Relaxed structures from a DFT study of an adatom of Se on free-standing monolayer 1T-SnSe2

They can include metastable forms and reference structures, such as a clean host or a free molecule. Learned potentials proposed many of the starting structures, and made any amorphous part.

A slab (Se73Sn36, charge +2), relaxed in r2SCAN+rVV10:
109
Lattice="22.8928 0 0 -11.4464 19.8258 0 0 0 19" pbc="T T F"
Se 18.958 4.495 6.987
Se 13.373 14.167 6.987
Se 17.153 1.106 7.094
Se 21.014 1.121 7.091
Se 15.211 4.411 7.109
Se 13.336 7.698 7.131
Se 17.159 7.735 7.136
Se 11.427 10.965 7.109
Se 15.28 10.991 7.137
Se 9.536 14.3 7.094
Se 7.626 17.619 7.094
Se 11.478 17.636 7.089
Se 9.517 1.093 7.24
Se 13.335 1.096 7.167
Se 7.613 4.394 7.244
Se 11.42 4.396 7.176
Se -1.878 7.699 7.208
Se 5.707 7.694 7.239
Se 9.518 7.689 7.176
Se -3.806 11.019 7.201
Se 0.007 11.006 7.225
Se 3.804 10.998 7.214
Se 7.618 10.998 7.166
Se -5.717 14.348 7.209
Se -1.91 14.327 7.226
Se 1.901 14.313 7.203
Se 5.715 14.31 7.157
Se -0.019 17.619 7.214
Se 3.805 17.617 7.157
Se 1.909 7.678 7.274
Se -3.842 17.638 7.275
Se 5.692 1.086 7.352
Se 0.083 4.314 7.365
Se 3.789 4.385 7.351
Se -7.668 17.74 7.367
Se 1.976 1.139 7.457
Sn 20.76 3.433 8.472
Sn 13.353 16.259 8.469
Sn 9.514 16.494 8.649
Sn 7.596 19.816 8.649
Sn 11.385 19.788 8.632
Sn 13.337 3.303 8.736
Sn 17.101 3.312 8.651
Sn 11.441 6.604 8.744
Sn 15.241 6.614 8.703
Sn -3.848 6.666 8.717
Sn 9.53 9.897 8.736
Sn 13.35 9.89 8.704
Sn -7.597 13.159 8.718
Sn 7.619 13.207 8.719
Sn 11.42 13.151 8.652
Sn 5.709 16.512 8.718
Sn 3.802 19.818 8.719
Sn 9.557 3.305 8.803
Sn 7.642 6.622 8.803
Sn -5.724 9.911 8.751
Sn -1.904 9.926 8.794
Sn 1.907 9.922 8.821
Sn 5.724 9.923 8.786
Sn -3.802 13.212 8.794
Sn 0.004 13.218 8.801
Sn 3.811 13.215 8.772
Sn -1.9 16.514 8.821
Sn 1.904 16.516 8.773
Sn 0.01 19.82 8.787
Sn 5.785 3.339 8.889
Sn -0.003 6.633 8.857
Sn 3.836 6.644 8.876
Sn -5.703 16.505 8.859
Sn -3.774 19.824 8.877
Sn 3.917 0.069 9.062
Sn 2.019 3.355 9.06
Se 19.134 2.225 10.186
Se 11.495 15.456 10.185
Se 9.568 18.738 10.242
Se 15.295 2.2 10.289
Se -1.963 5.431 10.286
Se 13.369 5.508 10.306
Se 17.172 5.485 10.254
Se -3.829 8.801 10.346
Se 11.455 8.822 10.306
Se 15.252 8.804 10.301
Se -5.738 12.107 10.346
Se 5.742 12.143 10.341
Se 9.554 12.144 10.289
Se 13.337 12.126 10.254
Se -7.725 15.409 10.286
Se 3.838 15.432 10.335
Se 7.664 15.445 10.279
Se 1.943 18.725 10.342
Se 5.763 18.738 10.279
Se 7.689 2.21 10.438
Se 11.483 2.202 10.359
Se 9.561 5.519 10.363
Se 5.76 5.552 10.437
Se -0.023 8.826 10.407
Se 7.65 8.841 10.358
Se 3.827 8.853 10.409
Se -1.911 12.113 10.38
Se 1.914 12.128 10.38
Se -3.814 15.39 10.408
Se 0.015 15.417 10.38
Se -1.864 18.711 10.41
Se 1.903 5.593 10.504
Se -5.648 18.675 10.505
Se 0.068 2.162 10.587
Se 3.956 2.284 10.593
Se -9.537 18.8 10.584
Se 1.144 0.656 12.013

A slab (Se73Sn36), relaxed in r2SCAN+rVV10:
109
Lattice="22.8928 0 0 -11.4464 19.8258 0 0 0 19" pbc="T T F"
Se 1.908 1.122 6.906
Se 5.772 1.129 6.874
Se 9.549 1.1 6.918
Se 13.354 1.099 6.921
Se 17.159 1.1 6.918
Se 20.936 1.128 6.875
Se -0.001 4.418 6.917
Se 3.817 4.417 6.918
Se 7.636 4.413 6.919
Se 11.448 4.406 6.918
Se 15.26 4.406 6.918
Se 19.072 4.415 6.917
Se -1.907 7.714 6.926
Se 1.908 7.715 6.925
Se 5.723 7.714 6.925
Se 9.538 7.71 6.921
Se 13.354 7.707 6.918
Se 17.171 7.71 6.922
Se -3.81 11.011 6.925
Se 0.002 11.014 6.929
Se 3.815 11.014 6.928
Se 7.627 11.012 6.925
Se 11.442 11.005 6.917
Se 15.268 11.004 6.918
Se -5.712 14.308 6.915
Se -1.901 14.315 6.924
Se 1.908 14.316 6.929
Se 5.718 14.315 6.925
Se 9.528 14.31 6.918
Se 13.354 14.264 6.875
Se -7.612 17.61 6.903
Se -3.801 17.617 6.916
Se 0.005 17.619 6.926
Se 3.811 17.619 6.926
Se 7.62 17.617 6.919
Se 11.427 17.612 6.908
Sn 3.916 0.055 8.411
Sn 22.793 0.057 8.414
Sn 13.355 16.407 8.414
Sn -1.914 3.327 8.495
Sn 1.908 3.307 8.494
Sn 5.728 3.327 8.498
Sn 9.542 3.305 8.495
Sn 13.354 3.304 8.496
Sn 17.166 3.305 8.494
Sn -3.816 6.614 8.501
Sn 0.001 6.612 8.501
Sn 3.815 6.612 8.501
Sn 7.632 6.614 8.5
Sn 11.447 6.608 8.496
Sn 15.262 6.608 8.496
Sn -5.718 9.908 8.501
Sn -1.905 9.913 8.505
Sn 1.908 9.913 8.505
Sn 5.722 9.913 8.505
Sn 9.534 9.908 8.5
Sn 13.355 9.908 8.495
Sn -7.614 13.2 8.494
Sn -3.81 13.214 8.5
Sn 0.002 13.216 8.506
Sn 3.815 13.216 8.505
Sn 7.627 13.215 8.501
Sn 11.43 13.2 8.495
Sn -5.719 16.518 8.489
Sn -1.904 16.517 8.501
Sn 1.908 16.519 8.505
Sn 5.72 16.518 8.501
Sn 9.536 16.518 8.495
Sn -3.793 19.818 8.496
Sn 0.006 19.823 8.501
Sn 3.81 19.823 8.5
Sn 7.609 19.818 8.497
Se -9.535 18.724 9.906
Se -0.013 2.219 10.062
Se 3.827 2.216 10.063
Se 7.633 2.203 10.064
Se 11.447 2.204 10.073
Se 15.261 2.204 10.073
Se 19.076 2.204 10.063
Se -1.914 5.513 10.079
Se 1.908 5.506 10.076
Se 5.73 5.515 10.079
Se 9.541 5.506 10.073
Se 13.354 5.506 10.072
Se 17.168 5.506 10.073
Se -3.814 8.811 10.081
Se 0.001 8.811 10.082
Se 3.816 8.811 10.082
Se 7.631 8.811 10.08
Se 11.447 8.809 10.073
Se 15.262 8.809 10.073
Se -5.72 12.106 10.078
Se -1.907 12.115 10.081
Se 1.908 12.115 10.083
Se 5.723 12.115 10.082
Se 9.536 12.106 10.078
Se 13.355 12.113 10.063
Se -7.621 15.401 10.061
Se -3.816 15.419 10.074
Se 0.001 15.419 10.082
Se 3.816 15.419 10.082
Se 7.631 15.419 10.076
Se 11.439 15.4 10.064
Se -5.703 18.724 10.061
Se -1.898 18.725 10.079
Se 1.909 18.723 10.081
Se 5.714 18.726 10.079
Se 9.52 18.727 10.064
Se -9.518 18.728 12.126

A slab (Se73Sn36), relaxed in r2SCAN+rVV10:
109
Lattice="22.8928 0 0 -11.4464 19.8258 0 0 0 19" pbc="T T F"
Se -3.815 11.041 7.248
Se 3.823 11.039 7.246
Se -1.898 7.72 7.3
Se 1.906 7.719 7.301
Se 5.737 7.68 7.291
Se 9.541 7.663 7.308
Se 13.361 7.664 7.308
Se 17.164 7.682 7.291
Se 0.004 11.044 7.255
Se 7.641 10.997 7.259
Se 11.451 10.986 7.279
Se 15.259 10.999 7.261
Se 9.548 14.312 7.326
Se 13.354 14.314 7.329
Se -5.727 14.357 7.31
Se -1.91 14.362 7.297
Se 1.917 14.361 7.295
Se 5.735 14.356 7.306
Se 9.515 1.09 7.422
Se 13.387 1.09 7.421
Se 7.601 4.354 7.412
Se 11.452 4.364 7.377
Se 15.303 4.354 7.412
Se -3.84 17.656 7.408
Se 0.004 17.65 7.367
Se 3.848 17.655 7.405
Se 5.642 1.087 7.549
Se 17.26 1.087 7.549
Se 3.791 4.35 7.473
Se 19.113 4.351 7.474
Se -7.649 17.686 7.495
Se 7.656 17.686 7.493
Se 0.006 4.415 7.559
Se 11.451 17.659 7.562
Se 1.768 1.087 7.883
Se 21.131 1.089 7.884
Sn -5.718 9.923 8.83
Sn -1.912 9.949 8.829
Sn 1.919 9.949 8.829
Sn 5.726 9.921 8.829
Sn 0.004 13.236 8.847
Sn 3.823 13.227 8.848
Sn 7.637 6.594 8.913
Sn 11.451 6.587 8.908
Sn 15.265 6.594 8.913
Sn -3.831 6.673 8.897
Sn 0.004 6.693 8.94
Sn 3.839 6.671 8.898
Sn 9.541 9.881 8.855
Sn 13.361 9.881 8.856
Sn -7.609 13.178 8.863
Sn -3.815 13.228 8.851
Sn 7.615 13.175 8.86
Sn 11.451 13.16 8.89
Sn -1.907 16.528 8.929
Sn 1.916 16.528 8.927
Sn 9.54 3.294 8.98
Sn 13.364 3.294 8.98
Sn 9.512 16.408 9.007
Sn 13.388 16.412 9.011
Sn -5.729 16.508 8.975
Sn 5.737 16.507 8.972
Sn -3.822 19.821 9.035
Sn 0.005 19.823 8.978
Sn 3.831 19.82 9.034
Sn 5.723 3.301 9.083
Sn 17.182 3.301 9.084
Sn -1.96 3.432 9.19
Sn 1.973 3.428 9.187
Sn -7.638 19.799 9.234
Sn 7.646 19.798 9.234
Sn 11.447 19.569 9.426
Se 7.626 8.817 10.435
Se 11.451 8.801 10.446
Se 15.275 8.817 10.435
Se -3.838 8.887 10.429
Se 0.004 8.908 10.443
Se 3.845 8.884 10.429
Se -5.707 12.091 10.425
Se -1.905 12.134 10.418
Se 1.914 12.133 10.417
Se 5.714 12.088 10.422
Se 9.528 12.059 10.436
Se 13.372 12.059 10.438
Se 9.546 5.52 10.51
Se 13.356 5.52 10.51
Se 5.73 5.569 10.534
Se 17.172 5.571 10.534
Se -7.584 15.279 10.527
Se 7.59 15.274 10.523
Se 11.45 15.273 10.544
Se -3.801 15.388 10.493
Se 0.005 15.403 10.476
Se 3.809 15.387 10.49
Se 7.66 2.206 10.61
Se 11.452 2.199 10.555
Se 15.243 2.206 10.61
Se -1.979 5.768 10.582
Se 1.985 5.763 10.582
Se -1.889 18.702 10.556
Se 1.898 18.701 10.555
Se -5.67 18.67 10.658
Se 5.677 18.668 10.655
Se 3.846 2.234 10.763
Se 19.058 2.234 10.764
Se -9.406 18.403 10.778
Se 9.408 18.391 10.778
Se 0.007 3.18 11.088
Se -0.04 1.015 11.754

A slab (Se73Sn36), relaxed in r2SCAN+rVV10:
109
Lattice="22.8928 0 0 -11.4464 19.8258 0 0 0 19" pbc="T T F"
Se 9.534 1.109 7.518
Se 13.356 1.107 7.52
Se 7.622 4.412 7.542
Se 11.441 4.42 7.519
Se 15.261 4.408 7.53
Se -1.906 7.694 7.507
Se 1.911 7.695 7.522
Se 5.726 7.713 7.531
Se 9.538 7.738 7.54
Se 13.343 7.734 7.528
Se 17.162 7.708 7.506
Se -3.813 11.008 7.494
Se 0.006 11.004 7.495
Se 3.821 11.013 7.519
Se 15.249 11.028 7.535
Se -5.715 14.323 7.55
Se -1.905 14.314 7.505
Se 1.917 14.315 7.517
Se -3.819 17.611 7.546
Se 0.003 17.619 7.505
Se 5.708 1.1 7.603
Se 17.183 1.093 7.605
Se 0.005 4.382 7.568
Se 3.814 4.385 7.58
Se 19.068 4.388 7.556
Se 7.641 11.041 7.566
Se 11.441 11.078 7.6
Se 5.725 14.331 7.584
Se 3.826 17.61 7.56
Se 1.945 1.041 7.748
Se 20.941 1.043 7.724
Se 9.545 14.401 7.708
Se 13.346 14.381 7.676
Se -7.616 17.622 7.708
Se 7.627 17.618 7.723
Se 11.451 17.647 7.923
Sn 9.544 3.316 9.103
Sn 13.342 3.316 9.1
Sn 17.139 3.317 9.149
Sn -3.829 6.631 9.096
Sn -0.003 6.618 9.103
Sn 3.824 6.63 9.118
Sn 7.638 6.624 9.113
Sn 11.443 6.624 9.105
Sn 15.249 6.622 9.095
Sn -5.717 9.911 9.083
Sn -1.906 9.911 9.068
Sn 1.908 9.913 9.082
Sn 5.719 9.918 9.112
Sn 9.541 9.931 9.147
Sn 13.348 9.927 9.131
Sn -7.602 13.189 9.148
Sn -3.803 13.203 9.088
Sn 0.002 13.212 9.074
Sn 3.809 13.21 9.113
Sn -1.891 16.514 9.089
Sn 1.897 16.516 9.099
Sn -3.763 19.817 9.124
Sn -0.001 19.821 9.087
Sn 3.762 19.819 9.132
Sn -0.016 0.165 9.188
Sn 5.746 3.32 9.163
Sn -1.945 3.375 9.185
Sn 1.926 3.368 9.21
Sn 7.612 13.208 9.186
Sn -5.676 16.491 9.175
Sn 5.685 16.506 9.203
Sn 3.942 -0.002 9.287
Sn 11.446 13.245 9.258
Sn 7.512 19.82 9.298
Sn -9.456 16.471 9.367
Sn 9.471 16.509 9.411
Se 7.663 2.211 10.702
Se 11.442 2.206 10.668
Se 15.22 2.22 10.7
Se 5.734 5.532 10.703
Se 9.543 5.514 10.682
Se 13.348 5.517 10.674
Se 17.154 5.536 10.683
Se -1.938 5.577 10.709
Se 1.921 5.571 10.725
Se -3.813 8.82 10.658
Se -0.004 8.822 10.66
Se 3.808 8.82 10.68
Se 7.624 8.811 10.697
Se 11.449 8.805 10.702
Se 15.271 8.811 10.674
Se -5.678 12.065 10.682
Se -1.895 12.102 10.653
Se 1.892 12.105 10.666
Se 5.682 12.076 10.713
Se -3.757 15.393 10.697
Se 0 15.407 10.666
Se 3.759 15.401 10.717
Se -1.864 18.721 10.682
Se 1.854 18.723 10.687
Se 3.846 2.251 10.786
Se 19.034 2.265 10.773
Se -0.029 2.394 10.771
Se 9.518 12.087 10.772
Se 13.387 12.084 10.751
Se -7.489 15.282 10.8
Se 7.51 15.313 10.835
Se -5.563 18.709 10.781
Se 5.555 18.729 10.792
Se 11.461 15.395 10.91
Se 8.986 18.52 11.129
Se -8.916 18.433 11.154
Se 11.559 18.839 11.506

A slab (Se73Sn36), relaxed in r2SCAN+rVV10:
109
Lattice="22.8928 0 0 -11.4464 19.8258 0 0 0 19" pbc="T T F"
Se 1.958 1.146 6.875
Se 5.735 1.119 6.919
Se 9.54 1.118 6.924
Se 13.344 1.119 6.92
Se 17.122 1.146 6.875
Se 20.986 1.138 6.907
Se 0.003 4.435 6.918
Se 3.823 4.431 6.919
Se 7.634 4.423 6.921
Se 11.445 4.423 6.921
Se 15.257 4.431 6.92
Se 19.076 4.435 6.918
Se -1.907 7.732 6.925
Se 1.909 7.731 6.926
Se 5.724 7.727 6.923
Se 9.54 7.724 6.92
Se 13.356 7.727 6.923
Se 17.171 7.731 6.926
Se -3.814 11.031 6.928
Se 0 11.031 6.928
Se 3.813 11.028 6.925
Se 7.627 11.021 6.918
Se 11.452 11.021 6.918
Se 15.267 11.028 6.925
Se -5.717 14.332 6.924
Se -1.907 14.334 6.928
Se 1.904 14.332 6.924
Se 5.714 14.326 6.916
Se 9.54 14.28 6.874
Se 13.366 14.326 6.916
Se -7.617 17.635 6.917
Se -3.81 17.637 6.926
Se -0.003 17.637 6.926
Se 3.804 17.635 6.917
Se 7.613 17.629 6.905
Se 11.466 17.629 6.905
Sn 0.102 0.074 8.414
Sn 18.978 0.074 8.414
Sn 9.54 16.423 8.413
Sn 3.84 0.01 8.496
Sn 7.638 0.015 8.502
Sn 11.441 0.015 8.502
Sn 15.24 0.01 8.497
Sn -1.907 3.324 8.493
Sn 1.915 3.344 8.497
Sn 5.728 3.323 8.497
Sn 9.54 3.321 8.501
Sn 13.352 3.323 8.497
Sn 17.165 3.344 8.497
Sn -3.814 6.63 8.502
Sn 0 6.63 8.502
Sn 3.818 6.631 8.502
Sn 7.632 6.625 8.5
Sn 11.447 6.625 8.5
Sn 15.261 6.631 8.502
Sn -5.721 9.93 8.504
Sn -1.907 9.931 8.504
Sn 1.908 9.93 8.504
Sn 5.72 9.925 8.501
Sn 9.54 9.926 8.496
Sn 13.36 9.925 8.501
Sn -7.625 13.232 8.5
Sn -3.813 13.233 8.504
Sn 0 13.233 8.504
Sn 3.812 13.232 8.501
Sn 7.615 13.217 8.495
Sn 11.465 13.217 8.495
Sn -9.534 16.536 8.491
Sn -5.718 16.535 8.501
Sn -1.907 16.536 8.504
Sn 1.905 16.535 8.501
Sn 5.721 16.536 8.491
Se 9.54 18.739 9.907
Se 0.013 2.235 10.063
Se 3.818 2.22 10.065
Se 7.633 2.221 10.076
Se 11.447 2.221 10.076
Se 15.262 2.22 10.065
Se 19.066 2.235 10.063
Se -1.907 5.522 10.076
Se 1.915 5.531 10.08
Se 5.726 5.524 10.076
Se 9.54 5.524 10.076
Se 13.354 5.524 10.076
Se 17.164 5.531 10.08
Se -3.814 8.829 10.081
Se 0.001 8.829 10.081
Se 3.816 8.828 10.081
Se 7.633 8.827 10.075
Se 11.447 8.827 10.075
Se 15.263 8.829 10.081
Se -5.722 12.132 10.081
Se -1.907 12.132 10.082
Se 1.908 12.132 10.081
Se 5.721 12.123 10.078
Se 9.54 12.131 10.063
Se 13.358 12.123 10.078
Se -7.631 15.437 10.074
Se -3.814 15.436 10.081
Se 0 15.436 10.081
Se 3.817 15.437 10.075
Se 7.624 15.418 10.062
Se 11.456 15.418 10.062
Se -9.517 18.743 10.063
Se -5.713 18.743 10.079
Se -1.907 18.74 10.082
Se 1.899 18.743 10.08
Se 5.704 18.743 10.063
Se 9.538 18.724 12.126

A slab (Se73Sn36, charge +1, net moment 1 μB), relaxed in r2SCAN+rVV10:
109
Lattice="22.8928 0 0 -11.4464 19.8258 0 0 0 19" pbc="T T F"
Se 13.367 14.183 7.045
Se 20.982 1.093 7.137
Se 19.042 4.435 7.141
Se 11.437 10.974 7.149
Se 9.533 14.308 7.142
Se 7.618 17.62 7.146
Se 11.462 17.622 7.13
Se 9.535 1.095 7.221
Se 13.346 1.093 7.189
Se 17.156 1.101 7.159
Se 7.641 4.406 7.209
Se 11.444 4.399 7.189
Se 15.251 4.405 7.172
Se -1.897 7.71 7.233
Se 5.722 7.715 7.215
Se 9.535 7.699 7.185
Se 13.355 7.696 7.173
Se 17.176 7.71 7.195
Se -3.811 11.02 7.227
Se -0.004 11.015 7.233
Se 3.807 11.012 7.216
Se 7.624 11.01 7.185
Se 15.283 10.987 7.177
Se -5.722 14.341 7.226
Se -1.915 14.323 7.236
Se 1.896 14.315 7.216
Se 5.709 14.313 7.183
Se -0.016 17.617 7.22
Se 3.798 17.616 7.186
Se 1.984 1.149 7.347
Se 5.721 1.083 7.278
Se 0.071 4.398 7.292
Se 3.816 4.42 7.262
Se 1.902 7.704 7.251
Se -3.838 17.628 7.257
Se -7.659 17.712 7.332
Sn 13.338 16.291 8.528
Sn 17.134 3.298 8.743
Sn 20.872 3.36 8.674
Sn 13.355 9.891 8.743
Sn 11.416 13.161 8.702
Sn 9.507 16.506 8.708
Sn 7.602 19.816 8.726
Sn 11.39 19.81 8.656
Sn 7.666 0.006 8.838
Sn 5.771 3.342 8.815
Sn 9.556 3.306 8.787
Sn 13.349 3.298 8.765
Sn -3.823 6.63 8.785
Sn -0.001 6.628 8.845
Sn 3.834 6.64 8.825
Sn 7.643 6.622 8.783
Sn 11.45 6.603 8.764
Sn 15.258 6.603 8.76
Sn -5.717 9.901 8.788
Sn -1.905 9.919 8.812
Sn 1.908 9.92 8.814
Sn 5.724 9.922 8.785
Sn 9.531 9.899 8.758
Sn -7.603 13.167 8.75
Sn -3.808 13.214 8.81
Sn 0 13.217 8.809
Sn 3.809 13.216 8.785
Sn 7.616 13.211 8.75
Sn -5.712 16.519 8.848
Sn -1.906 16.519 8.819
Sn 1.902 16.518 8.787
Sn 5.708 16.514 8.752
Sn 0.009 19.822 8.789
Sn 3.806 19.817 8.757
Sn 1.984 3.365 8.904
Sn 3.9 0.087 8.954
Se 11.475 15.431 10.24
Se 15.264 2.197 10.337
Se 19.054 2.185 10.305
Se 13.36 5.506 10.339
Se 17.168 5.491 10.331
Se 11.452 8.817 10.332
Se 15.251 8.807 10.342
Se 9.548 12.128 10.322
Se 13.34 12.124 10.294
Se -7.711 15.418 10.308
Se 7.652 15.422 10.32
Se 5.737 18.723 10.326
Se 9.541 18.71 10.293
Se 7.666 2.221 10.392
Se 11.459 2.203 10.361
Se -1.931 5.502 10.37
Se 5.758 5.544 10.388
Se 9.553 5.516 10.355
Se 1.923 5.562 10.441
Se -3.823 8.808 10.38
Se -0.007 8.825 10.405
Se 3.833 8.835 10.39
Se 7.643 8.828 10.357
Se -5.738 12.115 10.371
Se -1.911 12.117 10.392
Se 1.913 12.124 10.383
Se 5.733 12.128 10.355
Se -3.823 15.405 10.407
Se 0.005 15.42 10.385
Se 3.824 15.422 10.355
Se -1.882 18.724 10.395
Se 1.922 18.722 10.359
Se 0.028 2.205 10.477
Se 3.915 2.301 10.482
Se -5.67 18.709 10.453
Se -9.519 18.809 10.528
Se 1.194 0.657 11.955

A slab (Se73Sn36, charge +1, net moment 1 μB), relaxed in r2SCAN+rVV10:
109
Lattice="22.8928 0 0 -11.4464 19.8258 0 0 0 19" pbc="T T F"
Se 9.537 1.119 7.332
Se 13.342 1.11 7.325
Se 11.418 4.423 7.345
Se 15.235 4.422 7.328
Se 13.325 7.727 7.347
Se 17.155 7.717 7.326
Se -3.802 11.004 7.335
Se 15.246 11.008 7.335
Se -1.889 14.308 7.345
Se 0.016 17.616 7.334
Se 5.694 1.111 7.441
Se 17.147 1.112 7.359
Se 7.588 4.408 7.413
Se 19.057 4.42 7.358
Se -1.888 7.695 7.371
Se 1.913 7.682 7.437
Se 5.702 7.698 7.433
Se 9.512 7.727 7.393
Se 0.02 11 7.373
Se 3.826 11.009 7.411
Se 7.632 11.04 7.435
Se 11.424 11.051 7.416
Se -5.711 14.318 7.36
Se 1.931 14.309 7.374
Se 5.751 14.329 7.439
Se 13.331 14.338 7.444
Se -3.809 17.612 7.359
Se 3.839 17.613 7.373
Se 20.979 1.104 7.51
Se 0.032 4.36 7.499
Se 3.767 4.352 7.527
Se 9.562 14.388 7.531
Se 7.687 17.617 7.503
Se -7.627 17.62 7.55
Se 1.848 0.987 7.808
Se 11.516 17.732 7.81
Sn 7.7 0.001 8.92
Sn 11.453 0 8.905
Sn 15.215 0.005 8.925
Sn 9.536 3.319 8.94
Sn 13.329 3.318 8.911
Sn 17.118 3.334 8.926
Sn 11.43 6.618 8.941
Sn 15.238 6.624 8.912
Sn 19.05 6.647 8.924
Sn -5.719 9.908 8.907
Sn -1.902 9.909 8.934
Sn 13.34 9.908 8.943
Sn -7.597 13.157 8.923
Sn -3.788 13.194 8.918
Sn 0.014 13.21 8.939
Sn -1.874 16.51 8.917
Sn 1.914 16.519 8.935
Sn 18.958 0.032 9.004
Sn 20.899 3.392 9.003
Sn -0.012 6.618 9.008
Sn 3.81 6.614 9.043
Sn 7.625 6.616 8.991
Sn 1.909 9.913 8.983
Sn 5.719 9.916 9.001
Sn 9.53 9.915 8.993
Sn 3.817 13.217 8.985
Sn 7.625 13.22 9.046
Sn -5.649 16.479 8.977
Sn 5.709 16.527 9.011
Sn 3.967 0.008 9.113
Sn 5.732 3.32 9.056
Sn 11.438 13.202 9.06
Sn 13.424 16.385 9.113
Sn 1.895 3.322 9.197
Sn 9.517 16.524 9.202
Sn 22.667 0.131 9.292
Se 7.666 2.18 10.544
Se 11.44 2.2 10.492
Se 15.222 2.219 10.494
Se 9.542 5.505 10.537
Se 13.342 5.514 10.496
Se 17.136 5.534 10.494
Se -3.834 8.834 10.503
Se 11.45 8.808 10.539
Se 15.262 8.818 10.494
Se -5.699 12.088 10.5
Se -1.901 12.109 10.511
Se 1.9 12.12 10.548
Se 13.392 12.097 10.548
Se -3.76 15.388 10.521
Se 0.009 15.418 10.511
Se -1.872 18.718 10.497
Se 1.878 18.73 10.503
Se 18.989 2.255 10.553
Se 5.733 5.517 10.612
Se -1.983 5.587 10.56
Se -0.016 8.828 10.555
Se 3.809 8.827 10.587
Se 7.629 8.813 10.574
Se 5.706 12.113 10.589
Se 9.536 12.103 10.615
Se -7.511 15.284 10.601
Se 3.793 15.426 10.556
Se -5.544 18.688 10.6
Se 5.616 18.751 10.562
Se 3.855 2.182 10.715
Se -0.171 2.429 10.747
Se 1.894 5.559 10.662
Se 7.579 15.406 10.665
Se 11.487 15.398 10.718
Se 9.256 18.76 10.751
Se -8.692 18.243 11.182
Se -10.602 19.325 11.675

A slab (Se73Sn36, charge +1, net moment 1 μB), relaxed in r2SCAN+rVV10:
109
Lattice="22.8928 0 0 -11.4464 19.8258 0 0 0 19" pbc="T T F"
Se 13.372 14.172 7.038
Se 20.986 1.082 7.141
Se 11.441 10.959 7.142
Se 9.537 14.295 7.134
Se 7.622 17.609 7.144
Se 11.467 17.612 7.128
Se 9.539 1.082 7.225
Se 13.35 1.08 7.192
Se 17.161 1.089 7.162
Se 7.644 4.391 7.216
Se 11.449 4.384 7.192
Se 15.257 4.39 7.175
Se 19.05 4.42 7.15
Se -1.891 7.695 7.239
Se 5.725 7.699 7.219
Se 9.539 7.683 7.185
Se 13.361 7.68 7.171
Se 17.182 7.694 7.196
Se -3.804 11.005 7.225
Se 0.001 11 7.235
Se 3.811 10.997 7.217
Se 7.628 10.994 7.181
Se 15.289 10.971 7.171
Se -5.716 14.328 7.22
Se -1.91 14.31 7.234
Se 1.9 14.301 7.215
Se 5.713 14.299 7.179
Se -0.011 17.605 7.22
Se 3.802 17.603 7.185
Se 5.725 1.071 7.284
Se 0.076 4.386 7.3
Se 3.821 4.406 7.271
Se 1.906 7.689 7.257
Se -3.833 17.616 7.257
Se -7.653 17.7 7.33
Se 1.988 1.136 7.353
Sn 13.344 16.279 8.525
Sn 17.14 3.284 8.749
Sn 20.879 3.346 8.687
Sn 13.36 9.877 8.737
Sn 11.421 13.147 8.692
Sn 7.621 13.197 8.744
Sn 15.295 13.153 8.742
Sn 5.713 16.5 8.749
Sn 9.512 16.492 8.703
Sn 7.606 19.803 8.728
Sn 11.392 19.798 8.658
Sn 5.774 3.328 8.823
Sn 9.561 3.293 8.792
Sn 13.354 3.284 8.768
Sn -3.818 6.616 8.791
Sn 3.838 6.627 8.833
Sn 7.648 6.608 8.787
Sn 11.455 6.589 8.764
Sn 15.264 6.589 8.761
Sn -1.9 9.905 8.814
Sn 1.913 9.906 8.817
Sn 5.729 9.908 8.785
Sn 9.536 9.885 8.753
Sn 17.181 9.887 8.785
Sn -3.803 13.2 8.807
Sn 0.005 13.203 8.809
Sn 3.814 13.202 8.783
Sn -5.707 16.505 8.845
Sn -1.901 16.505 8.818
Sn 1.907 16.504 8.786
Sn -3.776 19.818 8.841
Sn 0.014 19.809 8.791
Sn 3.811 19.804 8.759
Sn 1.988 3.352 8.912
Sn 0.004 6.615 8.852
Sn 3.905 0.073 8.959
Se 11.48 15.415 10.234
Se 15.269 2.183 10.34
Se 19.057 2.169 10.312
Se 13.365 5.494 10.341
Se 17.172 5.478 10.336
Se 11.458 8.805 10.328
Se 15.255 8.795 10.339
Se 9.554 12.115 10.315
Se 13.344 12.111 10.285
Se -7.706 15.403 10.303
Se 7.657 15.407 10.315
Se 5.742 18.707 10.326
Se 9.546 18.693 10.292
Se 7.671 2.206 10.398
Se 11.464 2.189 10.365
Se -1.927 5.491 10.379
Se 1.928 5.549 10.449
Se 5.764 5.531 10.395
Se 9.559 5.503 10.358
Se -3.82 8.797 10.381
Se -0.003 8.813 10.41
Se 3.839 8.823 10.394
Se 7.65 8.816 10.356
Se -5.735 12.102 10.366
Se -1.907 12.104 10.391
Se 1.918 12.112 10.383
Se 5.739 12.116 10.352
Se -3.818 15.391 10.404
Se 0.01 15.406 10.384
Se 3.83 15.408 10.353
Se -1.877 18.709 10.397
Se 1.927 18.707 10.36
Se 0.031 2.189 10.482
Se 3.918 2.286 10.489
Se -5.665 18.692 10.455
Se -9.514 18.791 10.531
Se 1.202 0.636 11.962
